Relaxed structures: R3m NiS(11-20) on Fm-3m Cu(100)

4 cells of NiS(11-20) on 11 of Cu(100), with [1-10-1] along [01-3]; the film is strained by +1.8% and +0.9% in the plane and −0.8% along its normal. The learned potential PET-MAD placed the film on the substrate, for up to three pairs of terminations. DFT then relaxed up to 6 Å on each side of the interface, with the rest of the substrate held and the rest of the film rigid, and the same atoms of each slab alone.

The interface (77 Cu, 36 Ni and 36 S atoms), relaxed in r2SCAN+rVV10:
149
Lattice="2.5239 5.0479 0 -10.0957 7.5718 0 0 0 38.4" pbc="T T F"
Cu -2.524 2.523 6.676
Cu 0 2.523 6.676
Cu -5.048 5.047 6.676
Cu -2.524 5.047 6.676
Cu 0 5.047 6.676
Cu 2.524 5.047 6.676
Cu -7.572 7.571 6.676
Cu -5.048 7.571 6.676
Cu -2.524 7.57 6.676
Cu -7.572 10.095 6.676
Cu -5.048 10.095 6.676
Cu -1.263 1.261 8.394
Cu -3.787 3.785 8.394
Cu -1.263 3.784 8.394
Cu 1.261 3.784 8.394
Cu -6.31 6.308 8.394
Cu -3.787 6.308 8.394
Cu -1.263 6.308 8.394
Cu -8.834 8.832 8.394
Cu -6.31 8.832 8.394
Cu -3.787 8.832 8.394
Cu -6.31 11.356 8.394
Cu 0.001 0.001 10.172
Cu -2.523 2.525 10.172
Cu 0.001 2.525 10.172
Cu -5.047 5.049 10.172
Cu -2.523 5.049 10.172
Cu 0.001 5.049 10.172
Cu -7.571 7.573 10.172
Cu -5.047 7.573 10.172
Cu -2.523 7.573 10.172
Cu -7.571 10.097 10.172
Cu -5.047 10.097 10.172
Cu -1.262 1.262 11.926
Cu -3.786 3.786 11.926
Cu -1.262 3.786 11.926
Cu 1.262 3.786 11.926
Cu -6.31 6.31 11.926
Cu -3.786 6.31 11.926
Cu -1.262 6.31 11.926
Cu -8.834 8.834 11.926
Cu -6.31 8.834 11.926
Cu -3.786 8.834 11.926
Cu -6.31 11.358 11.926
Cu -0.002 0.005 13.684
Cu -2.521 2.511 13.698
Cu -0.003 2.512 13.69
Cu -5.043 5.05 13.685
Cu -2.512 5.029 13.702
Cu -0.002 5.04 13.705
Cu -7.574 7.577 13.688
Cu -5.037 7.571 13.703
Cu -2.516 7.57 13.698
Cu -7.577 10.096 13.696
Cu -5.041 10.109 13.678
Cu 1.265 3.779 15.442
Cu -6.303 8.852 15.423
Cu -1.249 1.236 15.5
Cu -1.249 3.725 15.49
Cu -3.782 3.781 15.482
Cu -6.311 6.317 15.479
Cu -3.761 6.286 15.457
Cu -1.258 6.29 15.473
Cu -8.858 8.824 15.492
Cu -3.777 8.875 15.457
Cu -6.304 11.379 15.455
Cu -5.048 7.584 17.126
Cu -7.576 10.094 17.145
Cu -2.527 4.941 17.231
Cu 0.035 4.976 17.209
Cu -2.508 7.642 17.2
Cu -2.538 2.453 17.282
Cu -5.036 5.088 17.316
Cu -10.024 7.577 17.323
Cu -7.568 7.595 17.264
Cu -5.016 10.184 17.252
Cu -0.027 2.465 17.357
S 1.512 3.812 18.928
S -1.197 5.737 19.021
S -6.251 9.341 18.98
S -3.785 7.411 19.052
Ni -1.415 3.529 19.22
Ni -6.162 7.144 19.333
Ni -8.606 9.072 19.304
Ni -3.57 5.247 19.476
S -0.641 1.681 20.107
S -5.625 5.32 20.401
Ni 0.376 5.042 20.539
S -8.108 7.267 20.492
Ni -4.629 8.786 20.649
Ni -7.136 10.728 20.619
S -3.07 3.467 20.677
Ni -2.151 6.975 20.707
Ni -0.895 3.277 21.715
Ni -5.961 7.084 21.817
Ni -3.406 5.232 21.933
Ni -8.385 9.005 21.851
S 1.29 3.707 22.107
S -6.225 9.402 22.142
S -1.197 5.586 22.15
S -3.775 7.463 22.216
S -1.2 2.11 23.639
S -3.725 4.016 23.727
S -6.265 5.9 23.68
S -8.773 7.812 23.684
Ni 1.651 4.858 24.032
Ni -0.873 6.751 24.032
Ni -3.397 8.644 24.032
Ni -5.921 10.537 24.032
Ni 0.435 1.559 25.269
Ni -2.089 3.452 25.269
S -0.355 4.944 25.27
Ni -4.613 5.345 25.269
S -2.879 6.837 25.27
Ni -7.137 7.238 25.269
S -5.403 8.73 25.27
S -7.927 10.623 25.27
Ni 1.651 4.86 26.509
Ni -0.873 6.753 26.509
Ni -3.397 8.646 26.509
Ni -5.92 10.539 26.509
S -1.203 2.127 26.846
S -3.727 4.02 26.846
S -6.251 5.913 26.846
S -8.775 7.806 26.846
S 1.262 3.78 28.409
S -1.262 5.673 28.409
S -3.786 7.566 28.409
S -6.31 9.459 28.409
Ni -0.845 3.322 28.617
Ni -3.369 5.215 28.617
Ni -5.893 7.108 28.617
Ni -8.417 9.001 28.617
Ni 0.203 5.089 29.933
Ni -2.321 6.982 29.933
Ni -4.844 8.875 29.933
Ni -7.368 10.768 29.933
S -1.102 1.812 30.241
S -3.626 3.705 30.241
S -6.15 5.598 30.241
S -8.674 7.491 30.241
Ni 0.888 1.84 31.055
Ni -1.636 3.733 31.055
Ni -4.16 5.626 31.055
Ni -6.683 7.519 31.055
S 0.446 3.857 31.766
S -2.077 5.75 31.766
S -4.601 7.643 31.766
S -7.125 9.536 31.766

The strained slab of R3m NiS(11-20) alone (36 Ni and 36 S atoms), relaxed in r2SCAN+rVV10:
72
Lattice="2.5239 5.0479 0 -10.0957 7.5718 0 0 0 26.88" pbc="T T F"
S 0.621 3.84 6.945
S -1.904 5.732 6.945
S -4.428 7.625 6.945
S -6.952 9.518 6.945
Ni -1.479 3.692 7.61
Ni -4.003 5.585 7.61
Ni -6.527 7.478 7.61
Ni -9.051 9.371 7.609
S -0.95 1.769 8.46
S -3.474 3.662 8.46
S -5.998 5.554 8.46
S -8.522 7.447 8.46
Ni 0.303 5.063 8.784
Ni -2.221 6.956 8.783
Ni -4.745 8.849 8.784
Ni -7.269 10.742 8.783
Ni -0.829 3.335 10.07
Ni -3.353 5.229 10.07
Ni -5.877 7.121 10.07
Ni -8.401 9.014 10.07
S 1.332 3.716 10.305
S -1.192 5.609 10.305
S -3.715 7.502 10.305
S -6.239 9.395 10.304
S -1.158 2.099 11.856
S -3.682 3.992 11.856
S -6.206 5.885 11.856
S -8.73 7.778 11.856
Ni 1.704 4.838 12.201
Ni -0.82 6.731 12.201
Ni -3.344 8.624 12.201
Ni -5.868 10.517 12.201
Ni 0.489 1.54 13.437
Ni -2.035 3.432 13.437
S -0.302 4.924 13.439
Ni -4.559 5.325 13.437
S -2.826 6.817 13.439
Ni -7.083 7.218 13.437
S -5.35 8.71 13.439
S -7.873 10.603 13.439
Ni 1.705 4.84 14.677
Ni -0.819 6.733 14.677
Ni -3.343 8.626 14.677
Ni -5.867 10.519 14.677
S -1.149 2.107 15.015
S -3.673 4 15.015
S -6.197 5.893 15.015
S -8.721 7.786 15.015
S 1.315 3.76 16.577
S -1.209 5.653 16.577
S -3.733 7.546 16.577
S -6.257 9.439 16.577
Ni -0.791 3.302 16.785
Ni -3.315 5.195 16.785
Ni -5.839 7.088 16.785
Ni -8.363 8.981 16.785
Ni 0.257 5.069 18.101
Ni -2.267 6.962 18.101
Ni -4.791 8.855 18.101
Ni -7.315 10.748 18.101
S -1.048 1.792 18.409
S -3.572 3.685 18.409
S -6.096 5.578 18.409
S -8.62 7.471 18.409
Ni -1.582 3.713 19.224
Ni -4.106 5.606 19.224
Ni -6.63 7.499 19.224
Ni -9.154 9.392 19.224
S 0.5 3.837 19.934
S -2.024 5.73 19.934
S -4.548 7.623 19.934
S -7.072 9.516 19.934

The interface (77 Cu, 36 Ni and 36 S atoms), relaxed in r2SCAN+rVV10:
149
Lattice="2.5239 5.0479 0 -10.0957 7.5718 0 0 0 38.4" pbc="T T F"
Cu -2.524 2.523 6.648
Cu 0 2.523 6.648
Cu -5.048 5.047 6.648
Cu -2.524 5.047 6.648
Cu 0 5.047 6.648
Cu 2.524 5.047 6.648
Cu -7.572 7.571 6.648
Cu -5.048 7.571 6.648
Cu -2.524 7.57 6.648
Cu -7.572 10.095 6.648
Cu -5.048 10.095 6.648
Cu -1.263 1.261 8.366
Cu -3.787 3.785 8.366
Cu -1.263 3.784 8.366
Cu 1.261 3.784 8.366
Cu -6.31 6.308 8.366
Cu -3.787 6.308 8.366
Cu -1.263 6.308 8.366
Cu -8.834 8.832 8.366
Cu -6.31 8.832 8.366
Cu -3.787 8.832 8.366
Cu -6.31 11.356 8.366
Cu 0.001 0.001 10.144
Cu -2.523 2.525 10.144
Cu 0.001 2.525 10.144
Cu -5.047 5.049 10.144
Cu -2.523 5.049 10.144
Cu 0.001 5.049 10.144
Cu -7.571 7.573 10.144
Cu -5.047 7.573 10.144
Cu -2.523 7.573 10.144
Cu -7.571 10.097 10.144
Cu -5.047 10.097 10.144
Cu -1.262 1.262 11.898
Cu -3.786 3.786 11.898
Cu -1.262 3.786 11.898
Cu 1.262 3.786 11.898
Cu -6.31 6.31 11.898
Cu -3.786 6.31 11.898
Cu -1.262 6.31 11.898
Cu -8.834 8.834 11.898
Cu -6.31 8.834 11.898
Cu -3.786 8.834 11.898
Cu -6.31 11.358 11.898
Cu -2.523 2.52 13.666
Cu -0.002 2.521 13.658
Cu -5.038 5.048 13.659
Cu -2.519 5.04 13.657
Cu -0.003 5.033 13.678
Cu 2.518 5.05 13.67
Cu -7.575 7.589 13.652
Cu -5.05 7.582 13.657
Cu -2.516 7.573 13.671
Cu -7.579 10.089 13.657
Cu -5.059 10.101 13.672
Cu -1.25 1.26 15.434
Cu 1.27 3.742 15.433
Cu -6.307 6.346 15.4
Cu -3.78 6.299 15.431
Cu -1.248 6.3 15.42
Cu -3.785 8.846 15.396
Cu -6.315 11.386 15.408
Cu -1.288 3.741 15.461
Cu -3.771 3.801 15.466
Cu -8.844 8.838 15.473
Cu -6.352 8.845 15.461
Cu 0.015 4.946 17.091
Cu -2.569 7.572 17.119
Cu -5.039 10.179 17.069
Cu -5.002 5.122 17.219
Cu -2.472 5.051 17.245
Cu -10.034 7.561 17.206
Cu -5.076 7.573 17.152
Cu -2.609 2.519 17.304
Cu -0.033 2.527 17.324
Cu -7.544 7.615 17.344
Cu -7.637 10.058 17.257
S -1.297 1.171 18.788
S -6.615 11.32 18.945
Ni -5.941 8.995 18.951
S -3.87 9.709 18.972
Ni 1.297 3.967 19.157
S -1.671 7.451 19.181
Ni -0.726 5.464 19.302
Ni -3.827 7.596 19.307
S 1.024 2.273 20.598
S -1.526 4.064 20.644
S -6.588 7.832 20.573
S -4.07 5.924 20.665
Ni -8.834 7.497 20.913
Ni -1.227 1.831 20.969
Ni -3.759 3.698 20.985
Ni -6.3 5.609 20.994
Ni 0.077 3.533 22.237
S 1.786 5.053 22.172
Ni -2.452 5.409 22.23
S -0.741 6.933 22.227
Ni -4.969 7.303 22.237
S -3.297 8.828 22.217
Ni -7.488 9.211 22.163
S -5.806 10.737 22.159
Ni -1.259 1.794 23.443
Ni -8.83 7.485 23.415
Ni -3.786 3.689 23.457
Ni -6.328 5.591 23.451
S 0.934 2.192 23.79
S -1.582 4.088 23.796
S -4.125 5.973 23.812
S -6.637 7.892 23.767
S 0.923 5.687 25.325
S -1.601 7.58 25.325
S -4.124 9.473 25.325
S -6.648 11.366 25.325
Ni 1.254 3.372 25.666
Ni -1.27 5.264 25.666
Ni -3.794 7.157 25.666
Ni -6.318 9.05 25.666
Ni -2.486 1.966 26.903
S -0.752 3.457 26.904
Ni -5.01 3.859 26.903
S -3.276 5.35 26.904
Ni -7.534 5.752 26.903
S -5.8 7.243 26.904
Ni -10.058 7.645 26.903
S -8.324 9.136 26.904
Ni 1.222 3.395 28.125
Ni -1.302 5.287 28.125
Ni -3.826 7.181 28.125
Ni -6.349 9.073 28.125
S 1.012 5.661 28.449
S -1.512 7.554 28.449
S -4.036 9.447 28.449
S -6.56 11.34 28.449
S 0.675 2.632 30.146
S -1.849 4.525 30.146
S -4.373 6.418 30.146
S -6.897 8.311 30.146
Ni -0.886 1.22 30.445
Ni -3.409 3.113 30.445
Ni -5.934 5.006 30.445
Ni -8.457 6.899 30.445
Ni 0.127 4.489 31.029
Ni -2.397 6.382 31.029
Ni -4.92 8.275 31.029
Ni -7.444 10.168 31.029
S 2.294 4.662 31.779
S -0.23 6.555 31.779
S -2.754 8.448 31.779
S -5.277 10.341 31.779

The strained slab of R3m NiS(11-20) alone (36 Ni and 36 S atoms), relaxed in r2SCAN+rVV10:
72
Lattice="2.5239 5.0479 0 -10.0957 7.5718 0 0 0 25.92" pbc="T T F"
S 0.401 6.166 6.598
S -2.131 8.06 6.571
S -4.647 9.957 6.592
S -7.185 11.846 6.57
Ni 0.937 4.295 7.489
Ni -1.582 6.213 7.514
Ni -4.102 8.096 7.507
Ni -6.63 9.998 7.51
S -1.262 4.047 8.129
S -3.796 5.937 8.144
S -6.302 7.833 8.129
S -8.839 9.718 8.141
Ni -1.531 1.842 8.599
Ni -4.094 3.734 8.579
Ni -6.573 5.623 8.593
Ni -9.143 7.519 8.577
S -0.922 7.014 9.717
S -5.965 10.8 9.716
Ni 0.079 3.489 9.837
S 1.609 5.119 9.763
Ni -2.436 5.367 9.835
Ni -4.967 7.271 9.838
S -3.438 8.902 9.765
Ni -7.485 9.156 9.835
Ni -3.816 3.692 11.034
Ni -6.328 5.591 11.05
Ni -8.863 7.479 11.034
Ni -1.273 1.804 11.053
S 0.949 2.197 11.363
S -1.589 4.078 11.37
S -4.102 5.98 11.365
S -6.635 7.867 11.369
S 0.933 5.683 12.907
S -1.591 7.576 12.907
S -4.115 9.469 12.907
S -6.639 11.362 12.907
Ni 1.263 3.368 13.248
Ni -1.261 5.261 13.248
Ni -3.785 7.154 13.248
Ni -6.309 9.046 13.248
Ni -2.476 1.962 14.484
S -0.743 3.453 14.486
Ni -5 3.855 14.484
S -3.267 5.346 14.486
Ni -7.524 5.748 14.484
S -5.791 7.239 14.486
Ni -10.048 7.641 14.484
S -8.315 9.132 14.486
Ni 1.232 3.391 15.707
Ni -1.292 5.284 15.707
Ni -3.816 7.177 15.707
Ni -6.34 9.069 15.707
S 1.021 5.657 16.031
S -1.503 7.55 16.031
S -4.027 9.443 16.031
S -6.551 11.336 16.031
S 0.684 2.628 17.727
S -1.84 4.521 17.727
S -4.364 6.414 17.727
S -6.888 8.307 17.727
Ni -0.876 1.216 18.027
Ni -3.4 3.109 18.027
Ni -5.924 5.002 18.027
Ni -8.448 6.895 18.027
Ni 0.137 4.485 18.611
Ni -2.387 6.378 18.611
Ni -4.911 8.271 18.611
Ni -7.435 10.164 18.611
S 2.304 4.658 19.361
S -0.22 6.551 19.361
S -2.744 8.444 19.361
S -5.268 10.337 19.361

The interface (77 Cu, 36 Ni and 36 S atoms), relaxed in r2SCAN+rVV10:
149
Lattice="2.5239 5.0479 0 -10.0957 7.5718 0 0 0 38.4" pbc="T T F"
Cu -2.524 2.523 6.768
Cu 0 2.523 6.768
Cu -5.048 5.047 6.768
Cu -2.524 5.047 6.768
Cu 0 5.047 6.768
Cu 2.524 5.047 6.768
Cu -7.572 7.571 6.768
Cu -5.048 7.571 6.768
Cu -2.524 7.57 6.768
Cu -7.572 10.095 6.768
Cu -5.048 10.095 6.768
Cu -1.263 1.261 8.486
Cu -3.787 3.785 8.486
Cu -1.263 3.784 8.486
Cu 1.261 3.784 8.486
Cu -6.31 6.308 8.486
Cu -3.787 6.308 8.486
Cu -1.263 6.308 8.486
Cu -8.834 8.832 8.486
Cu -6.31 8.832 8.486
Cu -3.787 8.832 8.486
Cu -6.31 11.356 8.486
Cu 0.001 0.001 10.264
Cu -2.523 2.525 10.264
Cu 0.001 2.525 10.264
Cu -5.047 5.049 10.264
Cu -2.523 5.049 10.264
Cu 0.001 5.049 10.264
Cu -7.571 7.573 10.264
Cu -5.047 7.573 10.264
Cu -2.523 7.573 10.264
Cu -7.571 10.097 10.264
Cu -5.047 10.097 10.264
Cu -1.262 1.262 12.018
Cu -3.786 3.786 12.018
Cu -1.262 3.786 12.018
Cu 1.262 3.786 12.018
Cu -6.31 6.31 12.018
Cu -3.786 6.31 12.018
Cu -1.262 6.31 12.018
Cu -8.834 8.834 12.018
Cu -6.31 8.834 12.018
Cu -3.786 8.834 12.018
Cu -6.31 11.358 12.018
Cu -2.525 2.514 13.782
Cu 0.007 2.537 13.776
Cu -5.06 5.038 13.79
Cu -2.52 5.04 13.77
Cu 0 5.047 13.78
Cu -10.091 7.572 13.797
Cu -7.57 7.585 13.794
Cu -5.054 7.567 13.779
Cu -2.535 7.56 13.782
Cu -7.568 10.11 13.783
Cu -5.049 10.094 13.785
Cu -1.242 1.288 15.516
Cu -3.77 3.775 15.502
Cu -6.309 6.317 15.547
Cu -1.252 3.784 15.585
Cu 1.229 3.793 15.581
Cu -3.791 6.277 15.57
Cu -1.298 6.263 15.55
Cu -3.821 8.783 15.559
Cu -8.825 8.888 15.559
Cu -6.305 8.862 15.584
Cu -6.287 11.365 15.554
Cu -0.006 0.04 17.197
Cu -2.557 2.485 17.169
Cu -5.062 4.955 17.195
Cu -0.022 5.08 17.328
Cu -2.525 7.494 17.303
Cu -7.567 7.687 17.306
Cu -5.054 7.529 17.406
Cu -5.012 10.058 17.358
Cu -7.575 10.196 17.352
Cu -2.528 5.014 17.514
Cu 0.037 2.61 17.571
S -2.039 2.857 19.236
Ni 1.4 4.38 19.223
Ni -1.15 6.453 19.161
S -7.04 6.63 19.171
S -9.636 8.459 19.203
Ni -3.671 8.512 19.227
S -4.486 4.824 19.274
Ni -6.289 10.372 19.414
Ni -5.014 6.688 20.236
Ni -0.056 2.756 20.287
Ni -2.495 4.732 20.256
Ni -7.581 8.471 20.296
S -0.312 5.034 20.582
S -2.833 7.005 20.577
S -5.397 8.864 20.655
S -7.989 10.637 20.757
S -0.349 1.578 22.203
S -2.836 3.514 22.197
S -5.355 5.423 22.197
S -7.906 7.268 22.199
Ni -0.011 6.217 22.525
Ni -2.515 8.138 22.524
Ni -5.037 10.02 22.546
Ni -7.587 11.899 22.566
Ni -1.21 2.921 23.775
S 0.512 4.422 23.774
Ni -3.73 4.828 23.775
S -2 6.325 23.75
Ni -6.254 6.721 23.782
S -4.514 8.214 23.766
Ni -8.776 8.601 23.781
S -7.041 10.096 23.793
Ni 0.01 6.231 25.016
Ni -2.514 8.123 25.016
Ni -5.037 10.016 25.016
Ni -7.561 11.909 25.016
S -0.32 1.605 25.354
S -2.844 3.498 25.354
S -5.368 5.391 25.354
S -7.892 7.284 25.354
S -0.321 5.074 26.897
S -2.845 6.966 26.897
S -5.368 8.859 26.897
S -7.892 10.752 26.897
Ni -0.01 2.812 27.231
Ni -2.534 4.705 27.231
Ni -5.058 6.598 27.231
Ni -7.582 8.491 27.231
S 0.426 1.025 28.442
S -2.097 2.918 28.442
S -4.621 4.811 28.442
S -7.145 6.704 28.442
Ni 1.391 4.454 28.48
Ni -1.133 6.346 28.48
Ni -3.657 8.239 28.48
Ni -6.181 10.132 28.48
Ni -0.229 2.764 29.702
Ni -2.753 4.657 29.702
Ni -5.277 6.55 29.702
Ni -7.801 8.443 29.702
S -0.035 4.952 30.148
S -2.559 6.845 30.148
S -5.082 8.738 30.148
S -7.606 10.631 30.148
Ni 2.051 5.064 31.002
Ni -0.473 6.957 31.002
Ni -2.997 8.85 31.002
Ni -5.521 10.743 31.002
S -0.929 1.997 31.655
S -3.453 3.89 31.655
S -5.977 5.783 31.655
S -8.501 7.676 31.655

The strained slab of R3m NiS(11-20) alone (36 Ni and 36 S atoms), relaxed in r2SCAN+rVV10:
72
Lattice="2.5239 5.0479 0 -10.0957 7.5718 0 0 0 25.92" pbc="T T F"
S -4.125 4.21 6.5
S -9.173 7.996 6.5
S -1.38 2.606 6.831
S -6.428 6.392 6.831
Ni -1.096 7.276 7.34
Ni -6.144 11.062 7.34
Ni 1.335 5.462 7.394
Ni -3.713 9.248 7.394
Ni -2.384 4.208 7.938
Ni -7.431 7.994 7.938
Ni 0.517 2.011 7.961
Ni -4.531 5.797 7.961
S -0.637 5.452 8.314
S -3.103 7.364 8.254
S -5.685 9.238 8.314
S -8.151 11.149 8.254
S -0.213 1.55 9.963
S -2.794 3.448 9.961
S -5.261 5.336 9.963
S -7.842 7.234 9.961
Ni -0.058 6.273 10.302
Ni -2.579 8.155 10.3
Ni -5.106 10.059 10.302
Ni -7.627 11.941 10.3
Ni -1.185 2.908 11.495
S 0.466 4.445 11.483
Ni -3.712 4.802 11.528
S -2.058 6.337 11.505
Ni -6.233 6.694 11.495
S -4.582 8.231 11.483
Ni -8.76 8.588 11.528
S -7.106 10.123 11.505
Ni -0.013 6.22 12.765
Ni -2.537 8.113 12.765
Ni -5.061 10.006 12.765
Ni -7.585 11.899 12.765
S -0.344 1.594 13.103
S -2.868 3.487 13.103
S -5.391 5.38 13.103
S -7.915 7.273 13.103
S -0.344 5.063 14.646
S -2.868 6.956 14.646
S -5.392 8.849 14.646
S -7.916 10.742 14.646
Ni -0.034 2.801 14.98
Ni -2.558 4.694 14.98
Ni -5.082 6.587 14.98
Ni -7.606 8.48 14.98
S 0.403 1.015 16.191
S -2.121 2.908 16.191
Ni 1.367 4.443 16.229
S -4.645 4.801 16.191
Ni -1.157 6.336 16.229
S -7.169 6.694 16.191
Ni -3.681 8.229 16.229
Ni -6.205 10.122 16.229
Ni -0.252 2.753 17.451
Ni -2.776 4.646 17.451
Ni -5.3 6.539 17.451
Ni -7.824 8.432 17.451
S -0.058 4.942 17.897
S -2.582 6.835 17.897
S -5.106 8.727 17.897
S -7.63 10.62 17.897
Ni 2.027 5.054 18.751
Ni -0.497 6.947 18.751
Ni -3.021 8.84 18.751
Ni -5.545 10.733 18.751
S -0.953 1.987 19.404
S -3.477 3.88 19.404
S -6.001 5.773 19.404
S -8.525 7.666 19.404
